Relaxed structures from a DFT study of GaN (P63mc); wurtzite structure, under a constant hydrostatic pressure of 8 GPa, in shear on (0001) along [1-100]

They can include metastable forms, forms that only their symmetry keeps from distorting, and reference structures, such as a clean host or a free molecule. Many lattices were held, and may come from another functional.

The crystal (GaN), relaxed in r2SCAN with the lattice free, under a hydrostatic pressure of 8 GPa:
{"group": "P6_3mc", "cell": {"a": 3.147, "c": 5.127}, "sites": [["Ga", "2b", "1/3", "2/3", 0.0002], ["N", "2b", "1/3", "2/3", 0.3768]]}

The crystal (GaN), relaxed in r2SCAN with its shear strain held at 1.4% and its other strains free, under a hydrostatic pressure of 8 GPa:
{"group": "Cm", "cell": {"a": 5.45, "b": 3.147, "c": 5.128, "beta": 90.8}, "sites": [["Ga", "2a", 0.166, 0.5, 0.4998], ["Ga", "2a", 0.3327, 0, 0.9998], ["N", "2a", 0.1673, 0.5, 0.1232], ["N", "2a", 0.3339, 0, 0.6232]]}

The crystal (GaN), relaxed in r2SCAN with its shear strain held at 3.5% and its other strains free, under a hydrostatic pressure of 8 GPa:
{"group": "Cm", "cell": {"a": 5.447, "b": 3.149, "c": 5.131, "beta": 92.0}, "sites": [["Ga", "2a", 0.165, 0.5, 0.4996], ["Ga", "2a", 0.3319, 0, 0.9997], ["N", "2a", 0.1686, 0.5, 0.1234], ["N", "2a", 0.3344, 0, 0.6233]]}

The crystal (GaN), relaxed in r2SCAN with its shear strain held at 7% and its other strains free, under a hydrostatic pressure of 8 GPa:
{"group": "Cm", "cell": {"a": 5.433, "b": 3.152, "c": 5.144, "beta": 94.0}, "sites": [["Ga", "2a", 0.1635, 0.5, 0.4992], ["Ga", "2a", 0.3305, 0, 0.9992], ["N", "2a", 0.171, 0.5, 0.1239], ["N", "2a", 0.335, 0, 0.6237]]}

The crystal (GaN), relaxed in r2SCAN with its shear strain held at 10.5% and its other strains free, under a hydrostatic pressure of 8 GPa:
{"group": "Cm", "cell": {"a": 5.409, "b": 3.158, "c": 5.165, "beta": 95.98}, "sites": [["Ga", "2a", 0.1618, 0.5, 0.4985], ["Ga", "2a", 0.329, 0, 0.9986], ["N", "2a", 0.1742, 0.5, 0.1247], ["N", "2a", 0.3349, 0, 0.6242]]}

The crystal (GaN), relaxed in r2SCAN with its shear strain held at 14% and its other strains free, under a hydrostatic pressure of 8 GPa:
{"group": "Cm", "cell": {"a": 5.38, "b": 3.165, "c": 5.192, "beta": 97.95}, "sites": [["Ga", "2a", 0.1599, 0.5, 0.4976], ["Ga", "2a", 0.3276, 0, 0.9976], ["N", "2a", 0.1782, 0.5, 0.126], ["N", "2a", 0.3343, 0, 0.6248]]}

The crystal (GaN), relaxed in r2SCAN with its shear strain held at 17.5% and its other strains free, under a hydrostatic pressure of 8 GPa:
{"group": "Cm", "cell": {"a": 5.343, "b": 3.173, "c": 5.225, "beta": 99.89}, "sites": [["Ga", "2a", 0.1577, 0.5, 0.4965], ["Ga", "2a", 0.3265, 0, 0.9965], ["N", "2a", 0.1829, 0.5, 0.1276], ["N", "2a", 0.3329, 0, 0.6254]]}

The crystal (GaN), relaxed in r2SCAN with its shear strain held at 21% and its other strains free, under a hydrostatic pressure of 8 GPa:
{"group": "Cm", "cell": {"a": 5.304, "b": 3.182, "c": 5.263, "beta": 101.8}, "sites": [["Ga", "2a", 0.1549, 0.5, 0.495], ["Ga", "2a", 0.3257, 0, 0.9953], ["N", "2a", 0.1886, 0.5, 0.1297], ["N", "2a", 0.3309, 0, 0.626]]}

The crystal (GaN), relaxed in r2SCAN with its shear strain held at 24.5% and its other strains free, under a hydrostatic pressure of 8 GPa:
{"group": "Cm", "cell": {"a": 5.265, "b": 3.188, "c": 5.305, "beta": 103.7}, "sites": [["Ga", "2a", 0.1515, 0.5, 0.4934], ["Ga", "2a", 0.3247, 0, 0.9937], ["N", "2a", 0.1951, 0.5, 0.1322], ["N", "2a", 0.3287, 0, 0.6267]]}

The crystal (GaN), relaxed in r2SCAN with its shear strain held at 28% and its other strains free, under a hydrostatic pressure of 8 GPa:
{"group": "Cm", "cell": {"a": 5.225, "b": 3.191, "c": 5.353, "beta": 105.56}, "sites": [["Ga", "2a", 0.1469, 0.5, 0.4914], ["Ga", "2a", 0.3246, 0, 0.9919], ["N", "2a", 0.2026, 0.5, 0.1354], ["N", "2a", 0.3258, 0, 0.6273]]}

The crystal (GaN), relaxed in r2SCAN with its shear strain held at 35% and its other strains free, under a hydrostatic pressure of 8 GPa:
{"group": "Cm", "cell": {"a": 5.18, "b": 3.174, "c": 5.461, "beta": 109.18}, "sites": [["Ga", "2a", 0.1697, 0.5, 0.0118], ["Ga", "2a", 0.3703, 0, 0.513], ["N", "2a", 0.1826, 0.5, 0.3719], ["N", "2a", 0.2774, 0, 0.8573]]}

The crystal (GaN), relaxed in r2SCAN with its shear strain held at 31.5% and its other strains free, under a hydrostatic pressure of 8 GPa:
{"group": "Cm", "cell": {"a": 5.197, "b": 3.187, "c": 5.405, "beta": 107.39}, "sites": [["Ga", "2a", 0.1409, 0.5, 0.4894], ["Ga", "2a", 0.3255, 0, 0.9901], ["N", "2a", 0.2109, 0.5, 0.1387], ["N", "2a", 0.3227, 0, 0.6278]]}

The crystal (GaN), relaxed in PBEsol with the lattice free, under a hydrostatic pressure of 8 GPa:
{"group": "P6_3mc", "cell": {"a": 3.144, "c": 5.124}, "sites": [["Ga", "2b", "1/3", "2/3", 0.0003], ["N", "2b", "1/3", "2/3", 0.3767]]}

The crystal (GaN), relaxed in PBEsol with its shear strain held at 1.4% and its other strains free, under a hydrostatic pressure of 8 GPa:
{"group": "Cm", "cell": {"a": 5.445, "b": 3.145, "c": 5.125, "beta": 90.8}, "sites": [["Ga", "2a", 0.166, 0.5, 0.4997], ["Ga", "2a", 0.3327, 0, 0.9997], ["N", "2a", 0.1673, 0.5, 0.1233], ["N", "2a", 0.3339, 0, 0.6233]]}

The crystal (GaN), relaxed in PBEsol with its shear strain held at 3.5% and its other strains free, under a hydrostatic pressure of 8 GPa:
{"group": "Cm", "cell": {"a": 5.441, "b": 3.145, "c": 5.128, "beta": 92.0}, "sites": [["Ga", "2a", 0.1651, 0.5, 0.4996], ["Ga", "2a", 0.3318, 0, 0.9996], ["N", "2a", 0.1686, 0.5, 0.1234], ["N", "2a", 0.3345, 0, 0.6234]]}

The crystal (GaN), relaxed in PBEsol with its shear strain held at 7% and its other strains free, under a hydrostatic pressure of 8 GPa:
{"group": "Cm", "cell": {"a": 5.426, "b": 3.149, "c": 5.14, "beta": 94.0}, "sites": [["Ga", "2a", 0.1634, 0.5, 0.4991], ["Ga", "2a", 0.3304, 0, 0.9991], ["N", "2a", 0.1711, 0.5, 0.1239], ["N", "2a", 0.3351, 0, 0.6238]]}

The crystal (GaN), relaxed in PBEsol with its shear strain held at 10.5% and its other strains free, under a hydrostatic pressure of 8 GPa:
{"group": "Cm", "cell": {"a": 5.403, "b": 3.155, "c": 5.16, "beta": 95.98}, "sites": [["Ga", "2a", 0.1617, 0.5, 0.4984], ["Ga", "2a", 0.3289, 0, 0.9985], ["N", "2a", 0.1744, 0.5, 0.1248], ["N", "2a", 0.335, 0, 0.6243]]}

The crystal (GaN), relaxed in PBEsol with its shear strain held at 14% and its other strains free, under a hydrostatic pressure of 8 GPa:
{"group": "Cm", "cell": {"a": 5.372, "b": 3.162, "c": 5.188, "beta": 97.95}, "sites": [["Ga", "2a", 0.1597, 0.5, 0.4974], ["Ga", "2a", 0.3275, 0, 0.9976], ["N", "2a", 0.1785, 0.5, 0.126], ["N", "2a", 0.3343, 0, 0.625]]}

The crystal (GaN), relaxed in PBEsol with its shear strain held at 17.5% and its other strains free, under a hydrostatic pressure of 8 GPa:
{"group": "Cm", "cell": {"a": 5.336, "b": 3.17, "c": 5.22, "beta": 99.89}, "sites": [["Ga", "2a", 0.1572, 0.5, 0.4961], ["Ga", "2a", 0.3263, 0, 0.9965], ["N", "2a", 0.1835, 0.5, 0.1278], ["N", "2a", 0.333, 0, 0.6256]]}

The crystal (GaN), relaxed in PBEsol with its shear strain held at 21% and its other strains free, under a hydrostatic pressure of 8 GPa:
{"group": "Cm", "cell": {"a": 5.295, "b": 3.179, "c": 5.257, "beta": 101.81}, "sites": [["Ga", "2a", 0.1544, 0.5, 0.4947], ["Ga", "2a", 0.3251, 0, 0.9952], ["N", "2a", 0.1893, 0.5, 0.1299], ["N", "2a", 0.3312, 0, 0.6262]]}

The crystal (GaN), relaxed in PBEsol with its shear strain held at 24.5% and its other strains free, under a hydrostatic pressure of 8 GPa:
{"group": "Cm", "cell": {"a": 5.257, "b": 3.185, "c": 5.297, "beta": 103.71}, "sites": [["Ga", "2a", 0.1508, 0.5, 0.4931], ["Ga", "2a", 0.3244, 0, 0.9936], ["N", "2a", 0.1959, 0.5, 0.1326], ["N", "2a", 0.3288, 0, 0.6267]]}

The crystal (GaN), relaxed in PBEsol with its shear strain held at 28% and its other strains free, under a hydrostatic pressure of 8 GPa:
{"group": "Cm", "cell": {"a": 5.221, "b": 3.188, "c": 5.342, "beta": 105.58}, "sites": [["Ga", "2a", 0.146, 0.5, 0.4911], ["Ga", "2a", 0.3244, 0, 0.9919], ["N", "2a", 0.2036, 0.5, 0.1358], ["N", "2a", 0.326, 0, 0.6272]]}

The crystal (GaN), relaxed in PBEsol with its shear strain held at 35% and its other strains free, under a hydrostatic pressure of 8 GPa:
{"group": "Cm", "cell": {"a": 5.172, "b": 3.171, "c": 5.451, "beta": 109.21}, "sites": [["Ga", "2a", 0.1713, 0.5, 0.0121], ["Ga", "2a", 0.3705, 0, 0.5138], ["N", "2a", 0.1816, 0.5, 0.3718], ["N", "2a", 0.2767, 0, 0.8563]]}

The crystal (GaN), relaxed in PBEsol with its shear strain held at 31.5% and its other strains free, under a hydrostatic pressure of 8 GPa:
{"group": "Cm", "cell": {"a": 5.189, "b": 3.184, "c": 5.394, "beta": 107.41}, "sites": [["Ga", "2a", 0.1396, 0.5, 0.4888], ["Ga", "2a", 0.3253, 0, 0.9899], ["N", "2a", 0.2123, 0.5, 0.1395], ["N", "2a", 0.3228, 0, 0.6278]]}

The crystal (GaN), relaxed in RPBE with the lattice free, under a hydrostatic pressure of 8 GPa:
{"group": "P6_3mc", "cell": {"a": 3.197, "c": 5.207}, "sites": [["Ga", "2b", "1/3", "2/3", 0.0001], ["N", "2b", "1/3", "2/3", 0.3769]]}

The crystal (GaN), relaxed in RPBE with its shear strain held at 1.4% and its other strains free, under a hydrostatic pressure of 8 GPa:
{"group": "Cm", "cell": {"a": 5.537, "b": 3.198, "c": 5.208, "beta": 90.8}, "sites": [["Ga", "2a", 0.1661, 0.5, 0.4998], ["Ga", "2a", 0.3328, 0, 0.9998], ["N", "2a", 0.1673, 0.5, 0.1232], ["N", "2a", 0.3338, 0, 0.6232]]}

The crystal (GaN), relaxed in RPBE with its shear strain held at 3.5% and its other strains free, under a hydrostatic pressure of 8 GPa:
{"group": "Cm", "cell": {"a": 5.533, "b": 3.198, "c": 5.211, "beta": 92.0}, "sites": [["Ga", "2a", 0.1652, 0.5, 0.4997], ["Ga", "2a", 0.3319, 0, 0.9997], ["N", "2a", 0.1684, 0.5, 0.1233], ["N", "2a", 0.3344, 0, 0.6233]]}

The crystal (GaN), relaxed in RPBE with its shear strain held at 7% and its other strains free, under a hydrostatic pressure of 8 GPa:
{"group": "Cm", "cell": {"a": 5.518, "b": 3.202, "c": 5.224, "beta": 94.0}, "sites": [["Ga", "2a", 0.1638, 0.5, 0.4993], ["Ga", "2a", 0.3305, 0, 0.9993], ["N", "2a", 0.1708, 0.5, 0.1238], ["N", "2a", 0.3349, 0, 0.6236]]}

The crystal (GaN), relaxed in RPBE with its shear strain held at 10.5% and its other strains free, under a hydrostatic pressure of 8 GPa:
{"group": "Cm", "cell": {"a": 5.496, "b": 3.207, "c": 5.246, "beta": 95.98}, "sites": [["Ga", "2a", 0.1622, 0.5, 0.4987], ["Ga", "2a", 0.3291, 0, 0.9986], ["N", "2a", 0.1739, 0.5, 0.1246], ["N", "2a", 0.3348, 0, 0.6241]]}

The crystal (GaN), relaxed in RPBE with its shear strain held at 14% and its other strains free, under a hydrostatic pressure of 8 GPa:
{"group": "Cm", "cell": {"a": 5.465, "b": 3.215, "c": 5.276, "beta": 97.94}, "sites": [["Ga", "2a", 0.1604, 0.5, 0.4977], ["Ga", "2a", 0.3278, 0, 0.9978], ["N", "2a", 0.1777, 0.5, 0.1257], ["N", "2a", 0.3341, 0, 0.6248]]}

The crystal (GaN), relaxed in RPBE with its shear strain held at 17.5% and its other strains free, under a hydrostatic pressure of 8 GPa:
{"group": "Cm", "cell": {"a": 5.431, "b": 3.222, "c": 5.309, "beta": 99.88}, "sites": [["Ga", "2a", 0.1583, 0.5, 0.4966], ["Ga", "2a", 0.3266, 0, 0.9968], ["N", "2a", 0.1823, 0.5, 0.1273], ["N", "2a", 0.3328, 0, 0.6253]]}

The crystal (GaN), relaxed in RPBE with its shear strain held at 21% and its other strains free, under a hydrostatic pressure of 8 GPa:
{"group": "Cm", "cell": {"a": 5.391, "b": 3.231, "c": 5.35, "beta": 101.79}, "sites": [["Ga", "2a", 0.1558, 0.5, 0.4953], ["Ga", "2a", 0.3255, 0, 0.9954], ["N", "2a", 0.1878, 0.5, 0.1293], ["N", "2a", 0.3309, 0, 0.6259]]}

The crystal (GaN), relaxed in RPBE with its shear strain held at 24.5% and its other strains free, under a hydrostatic pressure of 8 GPa:
{"group": "Cm", "cell": {"a": 5.354, "b": 3.236, "c": 5.393, "beta": 103.68}, "sites": [["Ga", "2a", 0.1526, 0.5, 0.4938], ["Ga", "2a", 0.3248, 0, 0.994], ["N", "2a", 0.1939, 0.5, 0.1317], ["N", "2a", 0.3287, 0, 0.6265]]}

The crystal (GaN), relaxed in RPBE with its shear strain held at 28% and its other strains free, under a hydrostatic pressure of 8 GPa:
{"group": "Cm", "cell": {"a": 5.318, "b": 3.239, "c": 5.442, "beta": 105.54}, "sites": [["Ga", "2a", 0.1485, 0.5, 0.4921], ["Ga", "2a", 0.3245, 0, 0.9924], ["N", "2a", 0.2009, 0.5, 0.1345], ["N", "2a", 0.3261, 0, 0.627]]}

The crystal (GaN), relaxed in RPBE with its shear strain held at 35% and its other strains free, under a hydrostatic pressure of 8 GPa:
{"group": "Cm", "cell": {"a": 5.267, "b": 3.227, "c": 5.555, "beta": 109.15}, "sites": [["Ga", "2a", 0.1715, 0.5, 0.0112], ["Ga", "2a", 0.3666, 0, 0.5118], ["N", "2a", 0.1816, 0.5, 0.3721], ["N", "2a", 0.2804, 0, 0.8588]]}

The crystal (GaN), relaxed in RPBE with its shear strain held at 31.5% and its other strains free, under a hydrostatic pressure of 8 GPa:
{"group": "Cm", "cell": {"a": 5.287, "b": 3.238, "c": 5.496, "beta": 107.36}, "sites": [["Ga", "2a", 0.1423, 0.5, 0.4902], ["Ga", "2a", 0.3256, 0, 0.9907], ["N", "2a", 0.2094, 0.5, 0.1377], ["N", "2a", 0.3226, 0, 0.6275]]}
